Relaxed crystal structures

CePO4 (P6222), relaxed in r2SCAN+U:
{"group": "P6_222", "cell": {"a": 7.167, "c": 6.445}, "sites": [["Ce", "3c", 0.5, 0, 0], ["P", "3d", 0.5, 0, 0.5], ["O", "12k", 0.1369, 0.4469, 0.3128]]}

CePO4 (I41/a), relaxed in r2SCAN+U:
{"group": "I4_1/a", "origin": 2, "cell": {"a": 4.969, "c": 11.788}, "sites": [["Ce", "4b", 0, 0.25, 0.625], ["P", "4a", 0, 0.25, 0.125], ["O", "16f", 0.1069, 0.0125, 0.1966]]}

CePO4 (I-42m), relaxed in r2SCAN+U:
{"group": "I-42m", "cell": {"a": 5.038, "c": 6.323}, "sites": [["Ce", "2a", 0, 0, 0], ["P", "2b", 0, 0, 0.5], ["O", "8i", 0.1746, 0.1746, 0.3563]]}

CePO4 (Cmcm), relaxed in r2SCAN+U:
{"group": "Cmcm", "cell": {"a": 7.143, "b": 6.38, "c": 7.217}, "sites": [["Ce", "4c", 0, 0.149, 0.25], ["P", "4c", 0, 0.6525, 0.25], ["O", "8f", 0, 0.2, 0.5806], ["O", "8g", 0.1727, 0.5089, 0.25]]}

CePO4 (Cmcm), relaxed in r2SCAN+U:
{"group": "Cmcm", "cell": {"a": 3.871, "b": 12.906, "c": 5.53}, "sites": [["Ce", "4c", 0, 0.1265, 0.25], ["P", "4c", 0, 0.3923, 0.25], ["O", "4c", 0, 0.5106, 0.25], ["O", "4c", 0, 0.9069, 0.25], ["O", "8f", 0, 0.3254, 0.02]]}

CePO4 (P21/m), relaxed in r2SCAN+U:
{"group": "P2_1/m", "cell": {"a": 4.505, "b": 5.126, "c": 6.792, "beta": 93.28}, "sites": [["Ce", "2e", 0.2012, 0.25, 0.3129], ["P", "2e", 0.3822, 0.25, 0.7763], ["O", "2e", 0.2864, 0.25, -0.0142], ["O", "2e", 0.72, 0.25, 0.7601], ["O", "4f", 0.2658, 0.0078, 0.6565]]}

CePO4 (C2/m), relaxed in r2SCAN+U:
{"group": "C2/m", "cell": {"a": 8.498, "b": 8.166, "c": 4.924, "beta": 110.73}, "sites": [["Ce", "4g", 0, 0.2455, 0], ["P", "4i", 0.2281, 0, 0.6098], ["O", "4i", 0.1388, 0, 0.2781], ["O", "4i", 0.4215, 0, 0.7028], ["O", "8j", 0.1844, 0.1586, 0.738]]}

CePO4 (I41/a), relaxed in r2SCAN:
{"group": "I4_1/a", "origin": 2, "cell": {"a": 4.967, "c": 11.773}, "sites": [["Ce", "4b", 0, 0.25, 0.625], ["P", "4a", 0, 0.25, 0.125], ["O", "16f", 0.1072, 0.0124, 0.1967]]}
